Relaxed surfaces of UTaO5 (Pbcm)

Miller indices refer to the conventional cell with roughly a = 4.0 Å, b = 12.8 Å, c = 7.5 Å. A slab's termination, or an adsorbate's site, needn't be the most stable one. Unless it was free, the lattice is the bulk crystal's, which may come from another functional.

A (011) slab with OH added as an adsorbate (1 H, 81 O, 16 Ta and 16 U atoms, net moment 1 μB), relaxed in r2SCAN+U with the first 32 atoms held:
114
Lattice="8.1429 0 0 0 14.9282 0 0 0 27.8382" pbc="T T F"
O 0.079 11.88 6.505
O 4.149 11.879 6.505
O 0.067 8.523 6.67
O 4.138 8.522 6.671
O 0.053 0.907 7.229
O 4.124 0.908 7.229
O 2.095 2.875 7.474
O 6.168 2.875 7.473
Ta 0.284 10.298 7.567
O 2.102 10.258 7.618
Ta 4.355 10.298 7.567
O 6.174 10.259 7.617
U 0.025 13.641 7.739
U 4.096 13.641 7.738
O 2.061 13.653 7.757
O 6.132 13.652 7.753
Ta 3.899 2.672 7.854
Ta 7.971 2.671 7.855
O 2.067 6.805 7.919
O 6.139 6.804 7.918
U 0.031 6.959 8.016
U 4.102 6.96 8.017
O 0.065 4.616 8.483
O 4.136 4.617 8.48
O 0.099 8.903 9.144
O 4.171 8.903 9.144
O 0.079 11.729 9.07
O 4.152 11.729 9.071
O 3.953 2.298 9.677
O 8.024 2.297 9.678
O 4.024 14.28 9.858
O 8.093 14.28 9.858
O 0.081 6.551 10.325
O 4.157 6.551 10.327
O 2.087 4.408 10.845
O 6.159 4.398 10.841
U 0.052 4.445 10.854
U 4.124 4.448 10.86
Ta 0.355 8.426 11.036
Ta 4.433 8.43 11.039
O 6.235 8.412 11.026
O 1.919 0.919 11.069
Ta 3.722 0.889 11.122
O 5.992 0.929 11.079
Ta 7.796 0.89 11.129
O 2.159 8.398 11.054
U 0.045 12.344 11.142
U 4.116 12.336 11.146
O 2.081 12.37 11.18
O 6.15 12.367 11.185
O 0.077 10.244 11.755
O 4.149 10.24 11.764
O 3.991 2.455 12.304
O 8.086 2.452 12.311
O 3.981 14.423 12.431
O 8.049 14.42 12.431
O 0.046 7.902 12.923
O 4.191 7.893 12.929
O 0.064 4.986 12.997
O 4.148 4.984 13.006
O 3.979 12.077 13.573
O 8.063 12.082 13.563
O 1.979 9.956 14.108
U 4.019 9.988 14.147
U 8.092 9.996 14.114
O 6.062 9.974 14.153
Ta 0.336 6.476 14.252
O 2.138 6.504 14.25
Ta 4.384 6.478 14.28
O 1.898 13.906 14.308
Ta 3.699 13.883 14.3
O 5.968 13.889 14.308
Ta 7.768 13.881 14.306
O 6.194 6.446 14.382
O 2.001 2.959 14.533
U 4.027 2.975 14.482
U 8.097 2.967 14.495
O 6.053 3.052 14.452
O 3.996 0.829 15.011
O 8.043 0.827 14.995
O 0.064 8.075 15.493
O 4.082 8.082 15.488
O 0.184 5.098 15.688
O 4.052 5.084 15.695
O 3.972 13.42 16.193
O 8.049 13.416 16.194
O 3.963 10.614 16.254
O 8.085 10.605 16.255
O 7.969 2.797 16.707
O 4.14 2.794 16.764
U 4.047 0.471 17.297
U 8.116 0.489 17.304
O 2.003 0.664 17.348
O 6.088 0.563 17.4
U 8.13 8.75 17.517
O 5.972 8.78 17.537
Ta 4.339 4.669 17.613
Ta 7.919 4.74 17.591
U 4.061 8.71 17.577
O 2.146 8.596 17.661
O 1.969 12.065 17.733
Ta 3.786 12.064 17.74
O 6.051 12.078 17.73
Ta 7.867 12.077 17.75
O 4.168 6.567 17.912
O 7.979 6.648 17.937
O 6.112 4.439 18.142
O 3.988 13.825 18.643
O 8.099 13.823 18.646
O 0.899 4.183 18.835
O 4.009 10.435 18.788
O 8.076 10.412 18.784
O 3.328 4.12 19.045
H 2.295 4.106 19.09

A (011) slab with OH added as an adsorbate (1 H, 81 O, 16 Ta and 16 U atoms, net moment 1 μB), relaxed in r2SCAN+U with the first 32 atoms held:
114
Lattice="8.1429 0 0 0 14.9282 0 0 0 27.8382" pbc="T T F"
O 0.079 11.88 6.505
O 4.149 11.879 6.505
O 0.067 8.523 6.67
O 4.138 8.522 6.671
O 0.053 0.907 7.229
O 4.124 0.908 7.229
O 2.095 2.875 7.474
O 6.168 2.875 7.473
Ta 0.284 10.298 7.567
O 2.102 10.258 7.618
Ta 4.355 10.298 7.567
O 6.174 10.259 7.617
U 0.025 13.641 7.739
U 4.096 13.641 7.738
O 2.061 13.653 7.757
O 6.132 13.652 7.753
Ta 3.899 2.672 7.854
Ta 7.971 2.671 7.855
O 2.067 6.805 7.919
O 6.139 6.804 7.918
U 0.031 6.959 8.016
U 4.102 6.96 8.017
O 0.065 4.616 8.483
O 4.136 4.617 8.48
O 0.099 8.903 9.144
O 4.171 8.903 9.144
O 0.079 11.729 9.07
O 4.152 11.729 9.071
O 3.953 2.298 9.677
O 8.024 2.297 9.678
O 4.024 14.28 9.858
O 8.093 14.28 9.858
O 0.082 6.551 10.324
O 4.157 6.551 10.328
O 2.092 4.407 10.843
O 6.156 4.4 10.843
U 0.053 4.45 10.856
U 4.124 4.445 10.858
Ta 0.356 8.43 11.039
Ta 4.433 8.427 11.036
O 6.234 8.41 11.024
O 1.92 0.92 11.069
Ta 3.723 0.89 11.127
O 5.994 0.927 11.079
Ta 7.798 0.888 11.122
O 2.161 8.398 11.055
U 0.047 12.336 11.145
U 4.118 12.342 11.144
O 2.083 12.367 11.18
O 6.151 12.369 11.185
O 0.078 10.244 11.757
O 4.153 10.241 11.762
O 3.993 2.452 12.312
O 8.088 2.456 12.303
O 3.982 14.425 12.435
O 8.056 14.42 12.428
O 0.046 7.899 12.919
O 4.192 7.897 12.934
O 0.067 4.991 12.993
O 4.147 4.98 13.01
O 3.986 12.083 13.569
O 8.066 12.077 13.565
O 1.998 9.957 14.104
U 4.025 9.994 14.121
U 8.098 9.99 14.143
O 6.055 9.976 14.158
Ta 0.334 6.484 14.262
O 2.137 6.508 14.255
Ta 4.384 6.47 14.271
O 1.905 13.907 14.311
Ta 3.706 13.884 14.309
O 5.973 13.889 14.308
Ta 7.774 13.881 14.298
O 6.192 6.444 14.381
O 1.999 2.956 14.533
U 4.031 2.973 14.495
U 8.101 2.972 14.477
O 6.062 3.059 14.451
O 4.004 0.829 15.016
O 8.046 0.831 14.989
O 0.066 8.092 15.476
O 4.083 8.069 15.504
O 0.178 5.082 15.678
O 4.043 5.1 15.703
O 8.1 10.625 16.248
O 3.977 13.414 16.201
O 8.06 13.426 16.187
O 3.972 10.596 16.264
O 7.971 2.788 16.715
O 4.143 2.806 16.756
U 4.055 0.475 17.308
U 8.124 0.484 17.294
O 6.087 0.564 17.398
O 2.019 0.663 17.352
U 4.056 8.738 17.528
O 6.194 8.775 17.522
Ta 4.326 4.707 17.619
Ta 7.908 4.694 17.582
U 8.124 8.72 17.567
O 1.913 8.618 17.661
O 1.985 12.071 17.741
O 6.059 12.074 17.726
Ta 7.878 12.075 17.733
Ta 3.8 12.066 17.758
O 4.165 6.595 17.946
O 7.99 6.618 17.894
O 6.097 4.446 18.143
O 8.106 13.83 18.635
O 4.004 13.82 18.656
O 4.016 10.412 18.793
O 8.094 10.435 18.78
O 0.865 4.17 18.861
O 3.3 4.126 19.027
H 2.268 4.103 19.087

A (011) slab (80 O, 16 Ta and 16 U atoms), relaxed in r2SCAN+U with the first 32 atoms held:
112
Lattice="8.1429 0 0 0 14.9282 0 0 0 27.8382" pbc="T T F"
O 0.079 11.88 6.505
O 4.149 11.879 6.505
O 0.067 8.523 6.67
O 4.138 8.522 6.671
O 0.053 0.907 7.229
O 4.124 0.908 7.229
O 2.095 2.875 7.474
O 6.168 2.875 7.473
Ta 0.284 10.298 7.567
O 2.102 10.258 7.618
Ta 4.355 10.298 7.567
O 6.174 10.259 7.617
U 0.025 13.641 7.739
U 4.096 13.641 7.738
O 2.061 13.653 7.757
O 6.132 13.652 7.753
Ta 3.899 2.672 7.854
Ta 7.971 2.671 7.855
O 2.067 6.805 7.919
O 6.139 6.804 7.918
U 0.031 6.959 8.016
U 4.102 6.96 8.017
O 0.065 4.616 8.483
O 4.136 4.617 8.48
O 0.099 8.903 9.144
O 4.171 8.903 9.144
O 0.079 11.729 9.07
O 4.152 11.729 9.071
O 3.953 2.298 9.677
O 8.024 2.297 9.678
O 4.024 14.28 9.858
O 8.093 14.28 9.858
O 0.088 6.556 10.323
O 4.16 6.557 10.324
O 2.1 4.408 10.828
O 6.145 4.406 10.835
U 4.123 4.453 10.827
U 0.052 4.454 10.851
O 2.172 8.41 11.042
Ta 4.436 8.446 11.04
O 6.237 8.425 11.029
Ta 0.369 8.452 11.024
O 1.914 0.916 11.06
Ta 3.717 0.852 11.102
O 5.992 0.92 11.072
Ta 7.795 0.88 11.13
U 0.045 12.339 11.153
U 4.116 12.324 11.177
O 2.091 12.37 11.191
O 6.141 12.36 11.198
O 0.092 10.255 11.746
O 4.149 10.234 11.797
O 4.005 2.438 12.273
O 8.076 2.447 12.325
O 8.056 14.412 12.426
O 3.977 14.441 12.452
O 4.186 7.85 12.922
O 0.069 7.913 12.899
O 4.125 4.913 13.049
O 0.066 4.996 12.961
O 3.977 12.096 13.612
O 8.061 12.082 13.563
Ta 0.341 6.519 14.207
O 1.992 9.948 14.153
U 4.024 9.99 14.221
O 6.057 9.96 14.162
U 8.095 9.995 14.177
U 4.021 2.989 14.342
O 6.197 6.441 14.311
O 2.147 6.462 14.279
Ta 4.395 6.505 14.279
O 1.914 13.931 14.323
Ta 3.715 13.902 14.348
O 5.968 13.931 14.309
Ta 7.772 13.878 14.319
O 6.026 2.989 14.444
U 8.092 2.936 14.496
O 2.016 3.028 14.453
O 8.061 0.839 14.967
O 3.975 0.905 15.108
O 4.111 8.003 15.521
O 0.043 8.056 15.461
O 0.095 5.107 15.617
O 4.185 4.951 15.718
O 3.983 13.436 16.221
O 8.039 13.412 16.186
O 3.993 10.577 16.28
O 8.064 10.597 16.254
O 8.066 2.795 16.724
U 8.112 0.453 17.33
U 4.039 0.463 17.368
O 1.963 0.567 17.385
O 6.115 0.577 17.404
O 4.017 2.715 17.52
Ta 0.107 4.773 17.463
Ta 4.315 4.66 17.573
O 2.036 8.652 17.598
O 6.052 8.677 17.605
U 8.117 8.712 17.582
U 4.045 8.652 17.665
O 1.969 12.059 17.714
O 6.039 12.063 17.721
Ta 3.788 12.031 17.793
Ta 7.858 12.047 17.77
O 1.856 4.525 17.899
O 6.153 4.534 17.874
O 8.077 6.564 18.052
O 4.032 6.407 18.216
O 3.993 13.791 18.703
O 8.076 13.786 18.672
O 8.07 10.442 18.821
O 3.989 10.446 18.853

A (011) slab with O added as an adsorbate (81 O, 16 Ta and 16 U atoms), relaxed in r2SCAN+U with the first 32 atoms held:
113
Lattice="8.1429 0 0 0 14.9282 0 0 0 27.8382" pbc="T T F"
O 0.079 11.88 6.505
O 4.149 11.879 6.505
O 0.067 8.523 6.67
O 4.138 8.522 6.671
O 0.053 0.907 7.229
O 4.124 0.908 7.229
O 2.095 2.875 7.474
O 6.168 2.875 7.473
Ta 0.284 10.298 7.567
O 2.102 10.258 7.618
Ta 4.355 10.298 7.567
O 6.174 10.259 7.617
U 0.025 13.641 7.739
U 4.096 13.641 7.738
O 2.061 13.653 7.757
O 6.132 13.652 7.753
Ta 3.899 2.672 7.854
Ta 7.971 2.671 7.855
O 2.067 6.805 7.919
O 6.139 6.804 7.918
U 0.031 6.959 8.016
U 4.102 6.96 8.017
O 0.065 4.616 8.483
O 4.136 4.617 8.48
O 0.099 8.903 9.144
O 4.171 8.903 9.144
O 0.079 11.729 9.07
O 4.152 11.729 9.071
O 3.953 2.298 9.677
O 8.024 2.297 9.678
O 4.024 14.28 9.858
O 8.093 14.28 9.858
O 0.086 6.546 10.319
O 4.16 6.556 10.314
O 2.098 4.393 10.821
O 6.155 4.398 10.825
U 4.127 4.451 10.831
U 0.056 4.447 10.851
Ta 0.364 8.425 11.048
O 2.167 8.409 11.023
Ta 4.434 8.44 11.015
O 6.235 8.406 11.04
O 1.93 0.931 11.079
Ta 3.732 0.874 11.125
O 5.989 0.927 11.079
Ta 7.796 0.89 11.14
U 4.116 12.335 11.142
U 0.044 12.328 11.15
O 2.081 12.367 11.185
O 6.15 12.365 11.185
O 4.152 10.244 11.747
O 0.084 10.234 11.77
O 4.011 2.413 12.379
O 8.061 2.418 12.36
O 3.979 14.405 12.426
O 8.056 14.404 12.429
O 0.096 7.868 12.919
O 4.112 7.912 12.895
O 0.077 4.958 12.96
O 4.133 4.966 12.954
O 3.983 12.066 13.558
O 8.049 12.06 13.591
O 1.998 9.944 14.15
O 6.04 9.934 14.118
U 4.019 9.979 14.122
Ta 4.388 6.489 14.173
O 6.189 6.475 14.229
U 8.09 9.95 14.166
Ta 0.315 6.432 14.29
O 2.126 6.447 14.307
Ta 3.701 13.849 14.299
O 1.901 13.892 14.309
O 5.969 13.89 14.307
Ta 7.772 13.866 14.307
U 4.025 2.903 14.501
O 1.892 2.979 14.479
O 6.16 3.016 14.528
U 8.098 2.998 14.557
O 3.996 0.816 14.955
O 8.047 0.845 15.001
O 0.022 8.022 15.487
O 4.128 8.043 15.476
O 0.031 4.954 15.579
O 4.137 5.079 15.571
O 8.059 10.578 16.235
O 3.983 13.403 16.189
O 8.056 13.411 16.189
O 4.013 10.583 16.256
O 4.004 2.751 16.632
O 0.033 2.714 16.787
U 4.062 0.443 17.314
U 8.133 0.436 17.344
O 2.046 0.56 17.399
O 6.075 0.59 17.38
Ta 4.118 4.815 17.436
U 4.073 8.724 17.514
U 0.001 8.571 17.621
O 6.218 8.576 17.641
O 1.922 8.666 17.574
O 1.988 12.04 17.717
O 6.059 12.021 17.715
Ta 7.877 11.987 17.715
Ta 3.804 12.039 17.752
Ta 0.26 4.504 17.858
O 2.184 4.472 17.858
O 5.838 4.488 17.864
O 0.053 6.511 18.011
O 4.01 6.648 17.987
O 8.089 13.775 18.631
O 4.032 13.783 18.652
O 4.013 10.396 18.788
O 8.096 10.367 18.763
O 8.142 3.809 19.42

A (011) slab with O added as an adsorbate (81 O, 16 Ta and 16 U atoms, net moment 2 μB), relaxed in r2SCAN+U with the first 32 atoms held:
113
Lattice="8.1429 0 0 0 14.9282 0 0 0 27.8382" pbc="T T F"
O 0.079 11.88 6.505
O 4.149 11.879 6.505
O 0.067 8.523 6.67
O 4.138 8.522 6.671
O 0.053 0.907 7.229
O 4.124 0.908 7.229
O 2.095 2.875 7.474
O 6.168 2.875 7.473
Ta 0.284 10.298 7.567
O 2.102 10.258 7.618
Ta 4.355 10.298 7.567
O 6.174 10.259 7.617
U 0.025 13.641 7.739
U 4.096 13.641 7.738
O 2.061 13.653 7.757
O 6.132 13.652 7.753
Ta 3.899 2.672 7.854
Ta 7.971 2.671 7.855
O 2.067 6.805 7.919
O 6.139 6.804 7.918
U 0.031 6.959 8.016
U 4.102 6.96 8.017
O 0.065 4.616 8.483
O 4.136 4.617 8.48
O 0.099 8.903 9.144
O 4.171 8.903 9.144
O 0.079 11.729 9.07
O 4.152 11.729 9.071
O 3.953 2.298 9.677
O 8.024 2.297 9.678
O 4.024 14.28 9.858
O 8.093 14.28 9.858
O 0.085 6.554 10.322
O 4.161 6.563 10.321
O 2.106 4.398 10.821
U 4.129 4.444 10.832
O 6.15 4.402 10.829
U 0.057 4.445 10.858
Ta 0.361 8.423 11.047
O 2.164 8.411 11.032
Ta 4.431 8.441 11.016
O 6.232 8.415 11.042
O 1.924 0.923 11.077
Ta 3.727 0.885 11.124
O 5.993 0.922 11.084
U 4.117 12.346 11.142
U 0.045 12.352 11.14
Ta 7.798 0.911 11.153
O 2.083 12.38 11.184
O 6.149 12.374 11.184
O 0.085 10.25 11.766
O 4.148 10.251 11.761
O 4.009 2.428 12.322
O 8.066 2.45 12.337
O 3.979 14.422 12.444
O 8.057 14.418 12.444
O 0.088 5.012 12.934
O 0.09 7.913 12.935
O 4.124 7.925 12.908
O 4.138 4.966 12.98
O 3.997 12.08 13.581
O 8.06 12.073 13.595
O 2 9.967 14.139
U 4.028 9.994 14.12
O 6.056 9.951 14.11
U 8.099 9.975 14.118
Ta 4.388 6.496 14.18
O 6.188 6.494 14.239
Ta 0.327 6.428 14.28
O 2.138 6.471 14.302
O 1.913 13.898 14.328
Ta 3.713 13.877 14.313
O 5.98 13.906 14.327
Ta 7.783 13.886 14.32
U 4.031 2.947 14.466
O 2.025 2.986 14.505
O 6.038 2.974 14.537
U 8.104 2.998 14.597
O 3.995 0.81 15.061
O 8.067 0.824 15.053
O 0.029 8.031 15.509
O 4.124 8.051 15.488
O 0.033 5.007 15.582
O 4.136 5.081 15.598
O 3.992 13.372 16.207
O 8.059 13.373 16.207
O 8.072 10.536 16.26
O 4.025 10.557 16.27
O 0.039 2.753 16.835
O 4.035 2.785 16.867
U 4.077 0.435 17.317
U 0.006 0.441 17.357
O 2.041 0.533 17.406
O 6.111 0.562 17.401
Ta 4.159 4.714 17.426
O 2.038 8.695 17.55
U 4.068 8.68 17.532
O 6.098 8.633 17.602
U 8.142 8.628 17.554
O 2.002 12.009 17.743
O 6.075 12.003 17.746
Ta 7.89 12.01 17.731
Ta 0.228 4.567 17.847
O 2.151 4.628 17.826
O 5.939 4.65 17.803
Ta 3.818 12.032 17.75
O 0.036 6.662 18.005
O 4.022 6.696 17.965
O 8.107 13.743 18.659
O 4.041 13.758 18.665
O 4.034 10.342 18.77
O 8.107 10.314 18.755
O 0.007 3.911 19.431

A (011) slab with O added as an adsorbate (81 O, 16 Ta and 16 U atoms, net moment 2 μB), relaxed in r2SCAN+U with the first 32 atoms held:
113
Lattice="8.1429 0 0 0 14.9282 0 0 0 27.8382" pbc="T T F"
O 0.079 11.88 6.505
O 4.149 11.879 6.505
O 0.067 8.523 6.67
O 4.138 8.522 6.671
O 0.053 0.907 7.229
O 4.124 0.908 7.229
O 2.095 2.875 7.474
O 6.168 2.875 7.473
Ta 0.284 10.298 7.567
O 2.102 10.258 7.618
Ta 4.355 10.298 7.567
O 6.174 10.259 7.617
U 0.025 13.641 7.739
U 4.096 13.641 7.738
O 2.061 13.653 7.757
O 6.132 13.652 7.753
Ta 3.899 2.672 7.854
Ta 7.971 2.671 7.855
O 2.067 6.805 7.919
O 6.139 6.804 7.918
U 0.031 6.959 8.016
U 4.102 6.96 8.017
O 0.065 4.616 8.483
O 4.136 4.617 8.48
O 0.099 8.903 9.144
O 4.171 8.903 9.144
O 0.079 11.729 9.07
O 4.152 11.729 9.071
O 3.953 2.298 9.677
O 8.024 2.297 9.678
O 4.024 14.28 9.858
O 8.093 14.28 9.858
O 0.078 6.547 10.327
O 4.156 6.559 10.324
O 2.088 4.403 10.834
O 6.157 4.407 10.842
U 4.123 4.455 10.844
U 0.051 4.446 10.854
O 2.159 8.404 11.034
Ta 4.423 8.447 11.023
O 6.225 8.41 11.049
O 1.927 0.923 11.076
Ta 3.73 0.892 11.119
O 5.992 0.924 11.076
Ta 7.797 0.888 11.135
Ta 0.355 8.417 11.061
U 4.118 12.34 11.139
U 0.046 12.335 11.15
O 2.08 12.374 11.189
O 6.154 12.367 11.183
O 0.082 10.239 11.77
O 4.146 10.255 11.754
O 8.073 2.449 12.314
O 4.007 2.455 12.307
O 3.998 14.425 12.427
O 8.059 14.43 12.444
O 0.096 7.885 12.942
O 4.115 7.929 12.911
O 0.071 4.968 13.005
O 4.131 4.998 12.977
O 3.995 12.081 13.57
O 8.051 12.077 13.588
O 6.058 9.95 14.129
Ta 4.377 6.523 14.21
O 1.989 9.974 14.171
U 4.023 9.997 14.155
U 8.094 9.964 14.151
Ta 0.311 6.431 14.344
O 2.122 6.475 14.344
O 6.178 6.503 14.277
O 1.913 13.912 14.3
Ta 3.712 13.877 14.283
O 5.982 13.914 14.325
Ta 7.785 13.878 14.322
O 1.991 3.008 14.464
U 4.028 2.971 14.467
O 6.067 3.004 14.485
U 8.101 3.046 14.479
O 3.997 0.835 14.994
O 8.062 0.851 15.069
O 0.023 8.053 15.521
O 4.121 8.101 15.479
O 0.041 4.977 15.629
O 4.129 5.08 15.599
O 3.996 13.442 16.187
O 8.084 13.403 16.185
O 8.055 10.602 16.27
O 4.025 10.651 16.273
O 4.026 2.742 16.771
O 0.042 2.67 16.979
U 4.077 0.485 17.248
U 0.004 0.548 17.298
O 1.98 0.579 17.327
O 6.17 0.635 17.343
Ta 4.147 4.768 17.451
U 0.002 8.625 17.602
U 4.069 8.729 17.583
O 5.995 8.673 17.649
O 2.142 8.76 17.57
Ta 7.899 12.019 17.72
Ta 3.829 12.079 17.745
O 5.91 4.558 17.843
O 2.011 12.105 17.76
O 6.081 12.105 17.756
O 2.17 4.535 17.881
Ta 0.242 4.585 17.928
O 4.014 6.641 17.953
O 0.065 6.62 18.053
O 4.05 13.898 18.614
O 8.109 13.914 18.572
O 8.105 10.421 18.788
O 4.042 10.463 18.799
O 0.007 4.017 19.538

A (011) slab with O added as an adsorbate (81 O, 16 Ta and 16 U atoms), relaxed in r2SCAN+U with the first 32 atoms held:
113
Lattice="8.1429 0 0 0 14.9282 0 0 0 27.8382" pbc="T T F"
O 0.079 11.88 6.505
O 4.149 11.879 6.505
O 0.067 8.523 6.67
O 4.138 8.522 6.671
O 0.053 0.907 7.229
O 4.124 0.908 7.229
O 2.095 2.875 7.474
O 6.168 2.875 7.473
Ta 0.284 10.298 7.567
O 2.102 10.258 7.618
Ta 4.355 10.298 7.567
O 6.174 10.259 7.617
U 0.025 13.641 7.739
U 4.096 13.641 7.738
O 2.061 13.653 7.757
O 6.132 13.652 7.753
Ta 3.899 2.672 7.854
Ta 7.971 2.671 7.855
O 2.067 6.805 7.919
O 6.139 6.804 7.918
U 0.031 6.959 8.016
U 4.102 6.96 8.017
O 0.065 4.616 8.483
O 4.136 4.617 8.48
O 0.099 8.903 9.144
O 4.171 8.903 9.144
O 0.079 11.729 9.07
O 4.152 11.729 9.071
O 3.953 2.298 9.677
O 8.024 2.297 9.678
O 4.024 14.28 9.858
O 8.093 14.28 9.858
O 0.081 6.545 10.32
O 4.155 6.555 10.315
O 2.088 4.396 10.83
O 6.159 4.402 10.832
U 0.053 4.45 10.845
U 4.124 4.46 10.841
O 2.162 8.404 11.028
Ta 4.43 8.442 11.025
O 6.232 8.402 11.046
O 1.931 0.929 11.078
Ta 3.734 0.872 11.111
O 5.989 0.928 11.076
Ta 7.796 0.883 11.131
Ta 0.36 8.425 11.054
U 4.119 12.318 11.143
U 0.047 12.32 11.154
O 2.081 12.362 11.184
O 6.154 12.359 11.184
O 4.151 10.241 11.748
O 0.083 10.232 11.77
O 8.064 2.423 12.349
O 4.013 2.427 12.364
O 3.992 14.404 12.413
O 8.061 14.418 12.432
O 0.096 7.855 12.925
O 4.114 7.903 12.901
O 0.067 4.942 12.988
O 4.131 4.978 12.962
O 3.986 12.057 13.554
O 8.048 12.06 13.583
O 6.05 9.931 14.136
Ta 4.382 6.505 14.214
O 1.989 9.942 14.174
U 8.089 9.942 14.19
U 4.019 9.963 14.171
Ta 0.306 6.441 14.317
O 2.115 6.445 14.335
O 6.184 6.474 14.267
Ta 3.702 13.839 14.268
O 1.903 13.889 14.286
O 5.974 13.89 14.302
Ta 7.777 13.854 14.301
U 4.026 2.919 14.477
O 1.884 2.989 14.458
O 6.175 3.014 14.513
U 8.1 3.037 14.509
O 4 0.828 14.905
O 8.054 0.857 15.015
O 0.021 8.031 15.499
O 4.123 8.073 15.469
O 0.032 4.929 15.588
O 4.132 5.062 15.583
O 8.055 10.628 16.244
O 3.998 13.46 16.169
O 8.078 13.462 16.181
O 4.014 10.646 16.27
O 4.006 2.695 16.6
O 0.037 2.671 16.827
U 4.072 0.462 17.239
U 8.14 0.505 17.275
O 1.976 0.594 17.312
O 6.162 0.646 17.315
Ta 4.11 4.819 17.464
O 6.115 8.637 17.639
O 2.029 8.707 17.577
U 4.073 8.733 17.591
U 0.005 8.55 17.651
Ta 7.897 11.974 17.717
O 1.997 12.132 17.727
O 6.074 12.12 17.725
Ta 3.82 12.055 17.753
O 2.197 4.408 17.873
O 5.817 4.415 17.885
Ta 0.267 4.503 17.905
O 4.021 6.604 18.034
O 0.062 6.463 18.063
O 4.046 13.913 18.602
O 8.104 13.94 18.57
O 4.017 10.516 18.835
O 8.094 10.463 18.806
O 0.009 3.822 19.47

A (011) slab with O added as an adsorbate (81 O, 16 Ta and 16 U atoms, net moment 2 μB), relaxed in r2SCAN+U with the first 32 atoms held:
113
Lattice="8.1429 0 0 0 14.9282 0 0 0 27.8382" pbc="T T F"
O 0.079 11.88 6.505
O 4.149 11.879 6.505
O 0.067 8.523 6.67
O 4.138 8.522 6.671
O 0.053 0.907 7.229
O 4.124 0.908 7.229
O 2.095 2.875 7.474
O 6.168 2.875 7.473
Ta 0.284 10.298 7.567
O 2.102 10.258 7.618
Ta 4.355 10.298 7.567
O 6.174 10.259 7.617
U 0.025 13.641 7.739
U 4.096 13.641 7.738
O 2.061 13.653 7.757
O 6.132 13.652 7.753
Ta 3.899 2.672 7.854
Ta 7.971 2.671 7.855
O 2.067 6.805 7.919
O 6.139 6.804 7.918
U 0.031 6.959 8.016
U 4.102 6.96 8.017
O 0.065 4.616 8.483
O 4.136 4.617 8.48
O 0.099 8.903 9.144
O 4.171 8.903 9.144
O 0.079 11.729 9.07
O 4.152 11.729 9.071
O 3.953 2.298 9.677
O 8.024 2.297 9.678
O 4.024 14.28 9.858
O 8.093 14.28 9.858
O 0.085 6.552 10.324
O 4.161 6.56 10.326
O 2.098 4.4 10.828
U 4.125 4.447 10.844
O 6.152 4.403 10.837
U 0.054 4.444 10.854
Ta 0.364 8.427 11.039
O 2.166 8.41 11.029
Ta 4.432 8.447 11.021
O 6.234 8.414 11.044
O 1.921 0.924 11.076
Ta 3.725 0.883 11.123
O 5.992 0.921 11.079
Ta 7.796 0.894 11.141
U 0.046 12.346 11.143
U 4.118 12.34 11.148
O 2.083 12.375 11.185
O 6.15 12.37 11.184
O 0.087 10.244 11.761
O 4.149 10.25 11.764
O 4.007 2.435 12.316
O 8.067 2.448 12.327
O 3.979 14.423 12.441
O 8.052 14.415 12.437
O 0.097 7.902 12.927
O 4.128 7.918 12.91
O 0.083 4.993 12.963
O 4.132 4.968 12.998
O 3.992 12.077 13.584
O 8.059 12.074 13.578
O 6.064 9.951 14.121
U 8.098 9.984 14.124
Ta 4.394 6.514 14.198
O 6.195 6.488 14.243
O 1.991 9.964 14.161
U 4.027 9.994 14.164
Ta 0.328 6.45 14.258
O 2.137 6.46 14.314
O 1.908 13.893 14.32
Ta 3.707 13.878 14.312
O 5.971 13.904 14.32
Ta 7.774 13.876 14.319
O 2.026 3.006 14.482
U 4.024 2.953 14.467
O 6.023 2.969 14.512
U 8.097 2.958 14.541
O 8.066 0.82 15.002
O 3.979 0.827 15.053
O 0.025 8.041 15.499
O 4.132 8.054 15.49
O 0.029 5.064 15.639
O 4.171 5.086 15.64
O 3.99 13.401 16.203
O 8.051 13.399 16.204
O 4.028 10.595 16.266
O 8.056 10.568 16.259
O 0.026 2.772 16.71
O 4.025 2.783 16.922
U 4.066 0.436 17.315
U 8.138 0.467 17.341
O 2.016 0.562 17.41
O 6.114 0.598 17.398
Ta 4.247 4.721 17.456
O 2.15 8.697 17.547
U 8.136 8.693 17.53
Ta 0.223 4.704 17.641
U 4.063 8.67 17.593
O 5.975 8.626 17.658
O 1.991 12.035 17.729
O 6.064 12.042 17.746
O 6.042 4.599 17.791
Ta 3.809 12.031 17.751
Ta 7.88 12.039 17.754
O 2.053 4.567 17.852
O 0.042 6.607 18.01
O 4.009 6.55 18.051
O 4.029 13.789 18.66
O 8.097 13.783 18.661
O 4.021 10.4 18.799
O 8.096 10.374 18.782
O 7.987 3.801 19.305
